Relaxed crystal structures

Li24CoNb7O28 (P1), relaxed in r2SCAN:
{"group": "P1", "cell": {"a": 8.693, "b": 8.175, "c": 9.701, "alpha": 108.1, "beta": 111.75, "gamma": 96.71}, "sites": [["Li", "1a", 0.8429, 0.5154, 0.9064], ["Li", "1a", 0.6721, 0.4794, 0.6124], ["Li", "1a", 0.9019, 0.0951, 0.8768], ["Li", "1a", 0.6581, 0.8156, 0.6769], ["Li", "1a", 0.9882, 0.3944, 0.7196], ["Li", "1a", 0.5402, 0.5677, 0.8133], ["Li", "1a", 0.1234, -0.0361, 0.6914], ["Li", "1a", 0.9108, 0.9745, 0.3504], ["Li", "1a", 0.1413, 0.6173, 0.6254], ["Li", "1a", 0.8874, 0.3323, 0.4087], ["Li", "1a", 0.2458, 0.8889, 0.476], ["Li", "1a", 0.79, 0.0631, 0.5669], ["Li", "1a", 0.3605, 0.4876, 0.4292], ["Li", "1a", 0.1593, 0.4743, 0.0997], ["Li", "1a", 0.3983, 0.1177, 0.3773], ["Li", "1a", 0.1297, 0.8396, 0.15], ["Li", "1a", 0.4934, 0.3873, 0.2214], ["Li", "1a", 0.0386, 0.5597, 0.3118], ["Li", "1a", 0.602, -0.0054, 0.1677], ["Li", "1a", 0.4355, 0.9543, 0.8667], ["Li", "1a", 0.6393, 0.6207, 0.1202], ["Li", "1a", 0.3853, 0.3352, 0.9091], ["Li", "1a", 0.7543, 0.8795, 0.9725], ["Li", "1a", 0.2813, 0.0597, 0.0619], ["Co", "1a", 0.9663, 0.7643, 0.8221], ["Nb", "1a", 0.5774, 0.1914, 0.7333], ["Nb", "1a", 0.2048, 0.2555, 0.5533], ["Nb", "1a", 0.8274, 0.6884, 0.4722], ["Nb", "1a", 0.4585, 0.7623, 0.3155], ["Nb", "1a", 0.0789, 0.1903, 0.233], ["Nb", "1a", 0.7116, 0.2601, 0.0516], ["Nb", "1a", 0.3118, 0.6867, 0.9654], ["O", "1a", 0.0249, -0.0168, 0.0252], ["O", "1a", 0.9568, 0.3306, 0.0878], ["O", "1a", 0.578, 0.6173, 0.4514], ["O", "1a", 0.6245, 0.4234, 0.9335], ["O", "1a", 0.8942, 0.5345, 0.5895], ["O", "1a", 0.7395, 0.6712, 0.8053], ["O", "1a", 0.7905, 0.2778, 0.7359], ["O", "1a", 0.2602, 0.4765, 0.7684], ["O", "1a", 0.2143, 0.8296, 0.8323], ["O", "1a", 0.8304, 0.1186, 0.2073], ["O", "1a", 0.878, 0.9038, 0.6686], ["O", "1a", 0.1497, 0.0201, 0.3499], ["O", "1a", 0.9843, 0.1815, 0.5449], ["O", "1a", 0.0466, 0.7717, 0.4865], ["O", "1a", 0.5176, -0.0244, 0.5151], ["O", "1a", 0.4514, 0.3328, 0.5846], ["O", "1a", 0.0849, 0.6128, 0.9656], ["O", "1a", 0.1321, 0.427, 0.4377], ["O", "1a", 0.4037, 0.5346, 0.1031], ["O", "1a", 0.2459, 0.6701, 0.3067], ["O", "1a", 0.3003, 0.2738, 0.2456], ["O", "1a", 0.7681, 0.4848, 0.2655], ["O", "1a", 0.7065, 0.8282, 0.3331], ["O", "1a", 0.3294, 0.1142, 0.7032], ["O", "1a", 0.38, 0.9163, 0.1844], ["O", "1a", 0.6578, 0.0233, 0.8511], ["O", "1a", 0.498, 0.1726, 0.0541], ["O", "1a", 0.5393, 0.7765, 0.9889]]}

Li24RuNb7O28 (P1), relaxed in r2SCAN:
{"group": "P1", "cell": {"a": 8.736, "b": 8.152, "c": 9.601, "alpha": 107.84, "beta": 112.48, "gamma": 96.11}, "sites": [["Li", "1a", 0.8429, 0.5154, 0.9064], ["Li", "1a", 0.6746, 0.4745, 0.6137], ["Li", "1a", 0.9018, 0.1026, 0.8773], ["Li", "1a", 0.6562, 0.8237, 0.6775], ["Li", "1a", 0.993, 0.3874, 0.7201], ["Li", "1a", 0.5424, 0.5747, 0.8125], ["Li", "1a", 0.1245, -0.019, 0.6856], ["Li", "1a", 0.9232, 0.9633, 0.3579], ["Li", "1a", 0.1478, 0.6196, 0.6189], ["Li", "1a", 0.8886, 0.3335, 0.4035], ["Li", "1a", 0.25, 0.8892, 0.476], ["Li", "1a", 0.7882, 0.0652, 0.5612], ["Li", "1a", 0.3616, 0.4891, 0.4259], ["Li", "1a", 0.1644, 0.4745, 0.1004], ["Li", "1a", 0.3991, 0.1188, 0.3743], ["Li", "1a", 0.1325, 0.8399, 0.1507], ["Li", "1a", 0.4994, 0.393, 0.2224], ["Li", "1a", 0.0344, 0.5647, 0.3072], ["Li", "1a", 0.6098, -0.0091, 0.1708], ["Li", "1a", 0.4413, 0.9646, 0.8647], ["Li", "1a", 0.6399, 0.6252, 0.1221], ["Li", "1a", 0.3893, 0.3453, 0.9091], ["Li", "1a", 0.7555, 0.8831, 0.9729], ["Li", "1a", 0.2863, 0.0675, 0.0577], ["Ru", "1a", 0.9753, 0.7564, 0.8059], ["Nb", "1a", 0.5791, 0.1964, 0.7322], ["Nb", "1a", 0.2071, 0.2583, 0.5498], ["Nb", "1a", 0.8334, 0.6932, 0.4874], ["Nb", "1a", 0.4609, 0.7646, 0.3128], ["Nb", "1a", 0.0799, 0.19, 0.2271], ["Nb", "1a", 0.7136, 0.2652, 0.0541], ["Nb", "1a", 0.3064, 0.6962, 0.9569], ["O", "1a", 0.0281, -0.0224, 0.0152], ["O", "1a", 0.956, 0.3327, 0.0817], ["O", "1a", 0.5833, 0.6201, 0.4542], ["O", "1a", 0.6268, 0.43, 0.9336], ["O", "1a", 0.9037, 0.5239, 0.5927], ["O", "1a", 0.7423, 0.676, 0.8042], ["O", "1a", 0.7881, 0.2818, 0.7294], ["O", "1a", 0.2587, 0.4826, 0.7625], ["O", "1a", 0.2251, 0.8469, 0.8232], ["O", "1a", 0.835, 0.1171, 0.2039], ["O", "1a", 0.8813, 0.9185, 0.6791], ["O", "1a", 0.1559, 0.0222, 0.3487], ["O", "1a", 0.9934, 0.1768, 0.5485], ["O", "1a", 0.0418, 0.7785, 0.4823], ["O", "1a", 0.518, -0.0226, 0.5148], ["O", "1a", 0.4512, 0.3387, 0.5811], ["O", "1a", 0.0773, 0.6141, 0.9587], ["O", "1a", 0.129, 0.426, 0.4291], ["O", "1a", 0.4032, 0.5407, 0.1], ["O", "1a", 0.2489, 0.6732, 0.3062], ["O", "1a", 0.2984, 0.2775, 0.2382], ["O", "1a", 0.7708, 0.4861, 0.2702], ["O", "1a", 0.7064, 0.8349, 0.3361], ["O", "1a", 0.3349, 0.121, 0.7032], ["O", "1a", 0.3772, 0.9192, 0.1798], ["O", "1a", 0.6611, 0.0288, 0.8524], ["O", "1a", 0.5017, 0.1785, 0.055], ["O", "1a", 0.5373, 0.7784, 0.9851]]}

Li24RuNb7O28 (P1), relaxed in HSEsol:
{"group": "P1", "cell": {"a": 8.662, "b": 8.073, "c": 9.505, "alpha": 107.84, "beta": 112.5, "gamma": 96.08}, "sites": [["Li", "1a", 0.8429, 0.5154, 0.9064], ["Li", "1a", 0.674, 0.4739, 0.6146], ["Li", "1a", 0.9008, 0.1009, 0.8773], ["Li", "1a", 0.6559, 0.8223, 0.6786], ["Li", "1a", 0.9926, 0.3871, 0.721], ["Li", "1a", 0.5421, 0.5735, 0.8128], ["Li", "1a", 0.1229, -0.0203, 0.686], ["Li", "1a", 0.9215, 0.963, 0.358], ["Li", "1a", 0.1464, 0.618, 0.6194], ["Li", "1a", 0.8882, 0.3327, 0.4047], ["Li", "1a", 0.2497, 0.8885, 0.477], ["Li", "1a", 0.7873, 0.0646, 0.5619], ["Li", "1a", 0.361, 0.4884, 0.4264], ["Li", "1a", 0.1638, 0.4729, 0.1012], ["Li", "1a", 0.3983, 0.1177, 0.3747], ["Li", "1a", 0.1318, 0.8393, 0.1508], ["Li", "1a", 0.4989, 0.3918, 0.2231], ["Li", "1a", 0.0339, 0.5634, 0.3076], ["Li", "1a", 0.6077, -0.0079, 0.1695], ["Li", "1a", 0.4382, 0.9654, 0.8631], ["Li", "1a", 0.6396, 0.6236, 0.1225], ["Li", "1a", 0.389, 0.3432, 0.9097], ["Li", "1a", 0.7551, 0.8819, 0.9733], ["Li", "1a", 0.2845, 0.0664, 0.0581], ["Ru", "1a", 0.9745, 0.7556, 0.8065], ["Nb", "1a", 0.5789, 0.1958, 0.7331], ["Nb", "1a", 0.2065, 0.2568, 0.5501], ["Nb", "1a", 0.8324, 0.6924, 0.4876], ["Nb", "1a", 0.4604, 0.7634, 0.3132], ["Nb", "1a", 0.0792, 0.1892, 0.2282], ["Nb", "1a", 0.7131, 0.2638, 0.0541], ["Nb", "1a", 0.307, 0.6949, 0.9584], ["O", "1a", 0.0273, -0.0229, 0.0164], ["O", "1a", 0.9552, 0.3315, 0.0825], ["O", "1a", 0.5831, 0.619, 0.4544], ["O", "1a", 0.6262, 0.4282, 0.9338], ["O", "1a", 0.903, 0.5241, 0.5934], ["O", "1a", 0.7412, 0.6751, 0.8045], ["O", "1a", 0.7877, 0.281, 0.7304], ["O", "1a", 0.2587, 0.4818, 0.7637], ["O", "1a", 0.2242, 0.8436, 0.8243], ["O", "1a", 0.8345, 0.1167, 0.2045], ["O", "1a", 0.8798, 0.9163, 0.6783], ["O", "1a", 0.1553, 0.0216, 0.3494], ["O", "1a", 0.9932, 0.176, 0.5495], ["O", "1a", 0.0406, 0.777, 0.4828], ["O", "1a", 0.5176, -0.0229, 0.5152], ["O", "1a", 0.4504, 0.3369, 0.5819], ["O", "1a", 0.0786, 0.6137, 0.9593], ["O", "1a", 0.1283, 0.4241, 0.4295], ["O", "1a", 0.4025, 0.5399, 0.1001], ["O", "1a", 0.2492, 0.672, 0.3075], ["O", "1a", 0.2971, 0.2766, 0.2386], ["O", "1a", 0.7701, 0.4853, 0.2708], ["O", "1a", 0.7057, 0.8326, 0.337], ["O", "1a", 0.3346, 0.1195, 0.7042], ["O", "1a", 0.3764, 0.9174, 0.1794], ["O", "1a", 0.6602, 0.0284, 0.8531], ["O", "1a", 0.5013, 0.1774, 0.0557], ["O", "1a", 0.5368, 0.7767, 0.9866]]}

Li24FeNb7O28 (P1), relaxed in r2SCAN:
{"group": "P1", "cell": {"a": 8.667, "b": 8.209, "c": 9.704, "alpha": 108.1, "beta": 111.69, "gamma": 96.98}, "sites": [["Li", "1a", 0.8429, 0.5154, 0.9064], ["Li", "1a", 0.6689, 0.4808, 0.6089], ["Li", "1a", 0.8998, 0.0979, 0.8728], ["Li", "1a", 0.6504, 0.8217, 0.6701], ["Li", "1a", 0.9919, 0.3977, 0.7266], ["Li", "1a", 0.5414, 0.5692, 0.8184], ["Li", "1a", 0.1291, -0.0348, 0.6986], ["Li", "1a", 0.9138, 0.979, 0.3555], ["Li", "1a", 0.1479, 0.6211, 0.6369], ["Li", "1a", 0.8917, 0.3337, 0.4111], ["Li", "1a", 0.2511, 0.8891, 0.4772], ["Li", "1a", 0.7874, 0.0616, 0.5662], ["Li", "1a", 0.3621, 0.4854, 0.4296], ["Li", "1a", 0.1604, 0.473, 0.1013], ["Li", "1a", 0.4005, 0.1165, 0.3847], ["Li", "1a", 0.1332, 0.8358, 0.1588], ["Li", "1a", 0.4982, 0.3882, 0.2278], ["Li", "1a", 0.0433, 0.5623, 0.3209], ["Li", "1a", 0.6067, -0.0019, 0.1741], ["Li", "1a", 0.4393, 0.9482, 0.8758], ["Li", "1a", 0.6481, 0.6188, 0.127], ["Li", "1a", 0.3899, 0.3392, 0.9163], ["Li", "1a", 0.7509, 0.8785, 0.9702], ["Li", "1a", 0.2862, 0.056, 0.0608], ["Fe", "1a", 0.9638, 0.7606, 0.8147], ["Nb", "1a", 0.5808, 0.1909, 0.7354], ["Nb", "1a", 0.2116, 0.2648, 0.5722], ["Nb", "1a", 0.8312, 0.6895, 0.4795], ["Nb", "1a", 0.4585, 0.7578, 0.3077], ["Nb", "1a", 0.077, 0.1841, 0.2243], ["Nb", "1a", 0.7126, 0.2617, 0.0549], ["Nb", "1a", 0.322, 0.6935, 0.9877], ["O", "1a", 0.0215, -0.0188, 0.0296], ["O", "1a", 0.9618, 0.324, 0.0881], ["O", "1a", 0.582, 0.6128, 0.4529], ["O", "1a", 0.6315, 0.4261, 0.9376], ["O", "1a", 0.8969, 0.5284, 0.591], ["O", "1a", 0.741, 0.6728, 0.8038], ["O", "1a", 0.7967, 0.2762, 0.7434], ["O", "1a", 0.2666, 0.474, 0.7727], ["O", "1a", 0.2121, 0.8358, 0.8411], ["O", "1a", 0.8334, 0.1214, 0.2119], ["O", "1a", 0.8804, 0.9102, 0.6727], ["O", "1a", 0.1511, 0.0324, 0.3579], ["O", "1a", 0.986, 0.1833, 0.5488], ["O", "1a", 0.0542, 0.7716, 0.4957], ["O", "1a", 0.517, -0.0239, 0.5214], ["O", "1a", 0.4545, 0.3312, 0.5864], ["O", "1a", 0.0854, 0.612, 0.966], ["O", "1a", 0.137, 0.4184, 0.4399], ["O", "1a", 0.4069, 0.5248, 0.1056], ["O", "1a", 0.244, 0.6725, 0.305], ["O", "1a", 0.2997, 0.2733, 0.2449], ["O", "1a", 0.7766, 0.4874, 0.2684], ["O", "1a", 0.7099, 0.8292, 0.337], ["O", "1a", 0.3286, 0.1246, 0.7103], ["O", "1a", 0.3827, 0.9278, 0.1927], ["O", "1a", 0.6574, 0.0238, 0.8533], ["O", "1a", 0.5017, 0.173, 0.0583], ["O", "1a", 0.5427, 0.7795, 0.9925]]}

Li24CrNb7O28 (P1), relaxed in r2SCAN:
{"group": "P1", "cell": {"a": 8.703, "b": 8.176, "c": 9.639, "alpha": 107.98, "beta": 111.94, "gamma": 96.74}, "sites": [["Li", "1a", 0.8429, 0.5154, 0.9064], ["Li", "1a", 0.6721, 0.4869, 0.6091], ["Li", "1a", 0.9016, 0.1032, 0.8759], ["Li", "1a", 0.6539, 0.823, 0.6694], ["Li", "1a", 0.9979, 0.4, 0.7251], ["Li", "1a", 0.5397, 0.5718, 0.8109], ["Li", "1a", 0.1224, -0.0295, 0.6897], ["Li", "1a", 0.9165, 0.9767, 0.3521], ["Li", "1a", 0.1486, 0.6237, 0.6348], ["Li", "1a", 0.892, 0.3369, 0.4124], ["Li", "1a", 0.2512, 0.8936, 0.4758], ["Li", "1a", 0.7899, 0.064, 0.5666], ["Li", "1a", 0.3617, 0.4915, 0.4259], ["Li", "1a", 0.1589, 0.4745, 0.0961], ["Li", "1a", 0.4015, 0.1201, 0.3786], ["Li", "1a", 0.1339, 0.8447, 0.1556], ["Li", "1a", 0.491, 0.3879, 0.2192], ["Li", "1a", 0.0427, 0.5655, 0.3119], ["Li", "1a", 0.6031, 0.0062, 0.1673], ["Li", "1a", 0.4271, 0.9664, 0.8607], ["Li", "1a", 0.642, 0.6217, 0.1159], ["Li", "1a", 0.3855, 0.3439, 0.9037], ["Li", "1a", 0.7541, 0.8856, 0.9719], ["Li", "1a", 0.2823, 0.0626, 0.0572], ["Cr", "1a", 0.9715, 0.7683, 0.8243], ["Nb", "1a", 0.5797, 0.1942, 0.7298], ["Nb", "1a", 0.2079, 0.2623, 0.5549], ["Nb", "1a", 0.8255, 0.6891, 0.4654], ["Nb", "1a", 0.4553, 0.7611, 0.3025], ["Nb", "1a", 0.0799, 0.1944, 0.2327], ["Nb", "1a", 0.7128, 0.2623, 0.0502], ["Nb", "1a", 0.325, 0.6995, 0.9807], ["O", "1a", 0.0208, -0.0215, 0.0179], ["O", "1a", 0.9572, 0.3348, 0.0852], ["O", "1a", 0.5818, 0.6153, 0.4491], ["O", "1a", 0.6288, 0.4286, 0.9322], ["O", "1a", 0.9049, 0.5529, 0.6051], ["O", "1a", 0.7466, 0.6787, 0.8064], ["O", "1a", 0.7968, 0.2797, 0.7385], ["O", "1a", 0.2644, 0.481, 0.7678], ["O", "1a", 0.2107, 0.8434, 0.8368], ["O", "1a", 0.8329, 0.1215, 0.2064], ["O", "1a", 0.8827, 0.9015, 0.677], ["O", "1a", 0.1528, 0.0256, 0.3512], ["O", "1a", 0.9869, 0.185, 0.5457], ["O", "1a", 0.0453, 0.7785, 0.4832], ["O", "1a", 0.5212, -0.0194, 0.516], ["O", "1a", 0.4545, 0.3373, 0.5826], ["O", "1a", 0.0787, 0.6259, 0.9562], ["O", "1a", 0.1326, 0.4316, 0.4372], ["O", "1a", 0.4028, 0.5272, 0.0975], ["O", "1a", 0.2442, 0.6754, 0.3002], ["O", "1a", 0.2961, 0.2786, 0.2394], ["O", "1a", 0.7726, 0.4855, 0.2679], ["O", "1a", 0.7105, 0.8319, 0.3345], ["O", "1a", 0.3323, 0.1197, 0.7045], ["O", "1a", 0.3837, 0.9333, 0.188], ["O", "1a", 0.6571, 0.0267, 0.8489], ["O", "1a", 0.5024, 0.1768, 0.0564], ["O", "1a", 0.5445, 0.7822, 0.9906]]}

Li24NiNb7O28 (P1), relaxed in r2SCAN:
{"group": "P1", "cell": {"a": 8.708, "b": 8.16, "c": 9.683, "alpha": 108.04, "beta": 111.88, "gamma": 96.58}, "sites": [["Li", "1a", 0.8429, 0.5154, 0.9064], ["Li", "1a", 0.676, 0.4784, 0.6159], ["Li", "1a", 0.9026, 0.0911, 0.8774], ["Li", "1a", 0.661, 0.8124, 0.6801], ["Li", "1a", 0.9902, 0.3945, 0.7225], ["Li", "1a", 0.5417, 0.5673, 0.814], ["Li", "1a", 0.1225, -0.0365, 0.6925], ["Li", "1a", 0.913, 0.9729, 0.3523], ["Li", "1a", 0.1424, 0.6175, 0.627], ["Li", "1a", 0.8894, 0.3315, 0.4109], ["Li", "1a", 0.2467, 0.888, 0.4775], ["Li", "1a", 0.7917, 0.0608, 0.5685], ["Li", "1a", 0.3642, 0.4829, 0.4326], ["Li", "1a", 0.1589, 0.4734, 0.0987], ["Li", "1a", 0.399, 0.1161, 0.3776], ["Li", "1a", 0.1307, 0.8375, 0.1511], ["Li", "1a", 0.4928, 0.3855, 0.2219], ["Li", "1a", 0.0402, 0.5589, 0.3124], ["Li", "1a", 0.6033, -0.0052, 0.1691], ["Li", "1a", 0.4339, 0.9586, 0.8648], ["Li", "1a", 0.6397, 0.62, 0.1205], ["Li", "1a", 0.3871, 0.3347, 0.9103], ["Li", "1a", 0.7559, 0.8775, 0.973], ["Li", "1a", 0.2809, 0.0578, 0.061], ["Ni", "1a", 0.9703, 0.7612, 0.8252], ["Nb", "1a", 0.5789, 0.1905, 0.734], ["Nb", "1a", 0.2062, 0.2546, 0.5544], ["Nb", "1a", 0.8278, 0.6866, 0.4719], ["Nb", "1a", 0.4584, 0.7604, 0.3165], ["Nb", "1a", 0.0797, 0.1886, 0.2332], ["Nb", "1a", 0.7131, 0.2589, 0.0528], ["Nb", "1a", 0.3144, 0.6879, 0.9658], ["O", "1a", 0.0249, -0.0193, 0.0251], ["O", "1a", 0.9574, 0.3299, 0.0882], ["O", "1a", 0.5786, 0.6149, 0.4513], ["O", "1a", 0.6251, 0.4223, 0.9343], ["O", "1a", 0.8971, 0.536, 0.5933], ["O", "1a", 0.7397, 0.6702, 0.8072], ["O", "1a", 0.7908, 0.2765, 0.7355], ["O", "1a", 0.2625, 0.4772, 0.7688], ["O", "1a", 0.2173, 0.8326, 0.8351], ["O", "1a", 0.8321, 0.118, 0.2092], ["O", "1a", 0.88, 0.8993, 0.672], ["O", "1a", 0.1511, 0.0189, 0.351], ["O", "1a", 0.9871, 0.1801, 0.5479], ["O", "1a", 0.0465, 0.7713, 0.4866], ["O", "1a", 0.5182, -0.0261, 0.516], ["O", "1a", 0.4519, 0.3316, 0.5846], ["O", "1a", 0.0839, 0.6123, 0.9619], ["O", "1a", 0.1328, 0.426, 0.4383], ["O", "1a", 0.4036, 0.5335, 0.1034], ["O", "1a", 0.2448, 0.6702, 0.3053], ["O", "1a", 0.3004, 0.2722, 0.2457], ["O", "1a", 0.7697, 0.4835, 0.2671], ["O", "1a", 0.7077, 0.8282, 0.3355], ["O", "1a", 0.3314, 0.1126, 0.7049], ["O", "1a", 0.3809, 0.9155, 0.1851], ["O", "1a", 0.659, 0.0225, 0.8523], ["O", "1a", 0.5, 0.1727, 0.0559], ["O", "1a", 0.5414, 0.7755, 0.9914]]}

Li24Nb7WO28 (P1), relaxed in r2SCAN:
{"group": "P1", "cell": {"a": 8.654, "b": 8.32, "c": 9.658, "alpha": 108.47, "beta": 111.85, "gamma": 97.29}, "sites": [["Li", "1a", 0.8429, 0.5154, 0.9064], ["Li", "1a", 0.655, 0.4851, 0.5947], ["Li", "1a", 0.8675, 0.1483, 0.8502], ["Li", "1a", 0.5999, 0.8721, 0.625], ["Li", "1a", 0.9682, 0.423, 0.6915], ["Li", "1a", 0.5077, 0.5993, 0.784], ["Li", "1a", 0.0975, 0.0086, 0.6568], ["Li", "1a", 0.906, 0.9793, 0.344], ["Li", "1a", 0.1188, 0.6452, 0.5982], ["Li", "1a", 0.8514, 0.3723, 0.3746], ["Li", "1a", 0.2148, 0.922, 0.4377], ["Li", "1a", 0.7545, 0.0986, 0.5321], ["Li", "1a", 0.3459, 0.509, 0.4091], ["Li", "1a", 0.1562, 0.4806, 0.0954], ["Li", "1a", 0.3677, 0.1434, 0.349], ["Li", "1a", 0.0999, 0.8728, 0.121], ["Li", "1a", 0.4674, 0.4237, 0.191], ["Li", "1a", 0.0042, 0.5991, 0.2824], ["Li", "1a", 0.5958, 0.0093, 0.158], ["Li", "1a", 0.4047, 0.9829, 0.8425], ["Li", "1a", 0.6197, 0.6423, 0.1034], ["Li", "1a", 0.3511, 0.3733, 0.8741], ["Li", "1a", 0.7182, 0.9236, 0.9397], ["Li", "1a", 0.2545, 0.0974, 0.0314], ["W", "1a", 0.9233, 0.7958, 0.7649], ["Nb", "1a", 0.5417, 0.2257, 0.7016], ["Nb", "1a", 0.1718, 0.2934, 0.5202], ["Nb", "1a", 0.7937, 0.7262, 0.4575], ["Nb", "1a", 0.4225, 0.7938, 0.2721], ["Nb", "1a", 0.0414, 0.2244, 0.1995], ["Nb", "1a", 0.6723, 0.2943, 0.0222], ["Nb", "1a", 0.2922, 0.7252, 0.9512], ["O", "1a", -0.0167, 0.0079, -0.0207], ["O", "1a", 0.9221, 0.3671, 0.0484], ["O", "1a", 0.5423, 0.6588, 0.4215], ["O", "1a", 0.601, 0.4633, 0.9065], ["O", "1a", 0.8721, 0.56, 0.5714], ["O", "1a", 0.7098, 0.7117, 0.7665], ["O", "1a", 0.7578, 0.3154, 0.7027], ["O", "1a", 0.2324, 0.5082, 0.7359], ["O", "1a", 0.1714, 0.8665, 0.7963], ["O", "1a", 0.7943, 0.1555, 0.1667], ["O", "1a", 0.8529, 0.9662, 0.6595], ["O", "1a", 0.1189, 0.0589, 0.3155], ["O", "1a", 0.9517, 0.2107, 0.5094], ["O", "1a", 0.0083, 0.8154, 0.4509], ["O", "1a", 0.4826, 0.0091, 0.4865], ["O", "1a", 0.4224, 0.3668, 0.5483], ["O", "1a", 0.0405, 0.6607, 0.9109], ["O", "1a", 0.1001, 0.461, 0.4034], ["O", "1a", 0.368, 0.559, 0.0666], ["O", "1a", 0.2003, 0.711, 0.2568], ["O", "1a", 0.2576, 0.315, 0.2015], ["O", "1a", 0.7321, 0.5081, 0.2398], ["O", "1a", 0.6729, 0.8658, 0.2997], ["O", "1a", 0.2944, 0.1579, 0.6683], ["O", "1a", 0.351, 0.962, 0.1548], ["O", "1a", 0.6194, 0.0602, 0.8175], ["O", "1a", 0.452, 0.2107, 0.0102], ["O", "1a", 0.5052, 0.8161, 0.9494]]}

Li24CuNb7O28 (P1), relaxed in r2SCAN:
{"group": "P1", "cell": {"a": 8.818, "b": 8.119, "c": 9.692, "alpha": 107.51, "beta": 111.92, "gamma": 96.03}, "sites": [["Li", "1a", 0.8429, 0.5154, 0.9064], ["Li", "1a", 0.6807, 0.4795, 0.6153], ["Li", "1a", 0.9, 0.1064, 0.864], ["Li", "1a", 0.6627, 0.8189, 0.6788], ["Li", "1a", 0.9798, 0.4045, 0.7139], ["Li", "1a", 0.5271, 0.5648, 0.8056], ["Li", "1a", 0.1107, -0.0337, 0.689], ["Li", "1a", 0.9119, 0.9769, 0.3439], ["Li", "1a", 0.1288, 0.6223, 0.6108], ["Li", "1a", 0.8827, 0.3368, 0.3979], ["Li", "1a", 0.2373, 0.8957, 0.4743], ["Li", "1a", 0.7871, 0.0688, 0.5558], ["Li", "1a", 0.3662, 0.4911, 0.4392], ["Li", "1a", 0.1667, 0.4866, 0.1019], ["Li", "1a", 0.3933, 0.1288, 0.3745], ["Li", "1a", 0.143, 0.8371, 0.1595], ["Li", "1a", 0.4974, 0.4012, 0.2232], ["Li", "1a", 0.0334, 0.5691, 0.3038], ["Li", "1a", 0.6035, -0.018, 0.1697], ["Li", "1a", 0.4282, 0.9744, 0.8554], ["Li", "1a", 0.6286, 0.6292, 0.1161], ["Li", "1a", 0.3847, 0.34, 0.912], ["Li", "1a", 0.7111, 0.8715, 0.959], ["Li", "1a", 0.2944, 0.0825, 0.071], ["Cu", "1a", 0.9309, 0.8087, 0.8929], ["Nb", "1a", 0.5731, 0.2002, 0.7302], ["Nb", "1a", 0.1997, 0.2573, 0.5464], ["Nb", "1a", 0.8259, 0.6965, 0.4711], ["Nb", "1a", 0.4599, 0.7717, 0.3223], ["Nb", "1a", 0.0811, 0.2053, 0.2269], ["Nb", "1a", 0.7093, 0.2662, 0.0487], ["Nb", "1a", 0.2947, 0.6918, 0.9399], ["O", "1a", 0.0627, 0.0336, 0.0201], ["O", "1a", 0.9512, 0.3491, 0.0867], ["O", "1a", 0.5714, 0.6261, 0.4454], ["O", "1a", 0.6131, 0.425, 0.9276], ["O", "1a", 0.8841, 0.5312, 0.5721], ["O", "1a", 0.717, 0.6633, 0.7966], ["O", "1a", 0.7809, 0.2822, 0.7259], ["O", "1a", 0.2567, 0.4777, 0.7641], ["O", "1a", 0.2238, 0.8327, 0.8177], ["O", "1a", 0.8334, 0.1217, 0.1989], ["O", "1a", 0.8667, 0.9044, 0.6546], ["O", "1a", 0.1492, 0.0284, 0.3422], ["O", "1a", 0.9853, 0.1855, 0.5413], ["O", "1a", 0.0375, 0.7785, 0.4774], ["O", "1a", 0.5138, -0.0176, 0.5087], ["O", "1a", 0.444, 0.3392, 0.5814], ["O", "1a", 0.0873, 0.6103, 0.9562], ["O", "1a", 0.1288, 0.434, 0.4325], ["O", "1a", 0.4025, 0.5598, 0.1108], ["O", "1a", 0.2441, 0.6862, 0.306], ["O", "1a", 0.3071, 0.2911, 0.2539], ["O", "1a", 0.7589, 0.4921, 0.257], ["O", "1a", 0.6988, 0.8424, 0.3285], ["O", "1a", 0.3287, 0.1142, 0.6974], ["O", "1a", 0.3738, 0.9057, 0.1743], ["O", "1a", 0.6545, 0.0301, 0.8486], ["O", "1a", 0.497, 0.1833, 0.0515], ["O", "1a", 0.529, 0.7738, 0.9835]]}
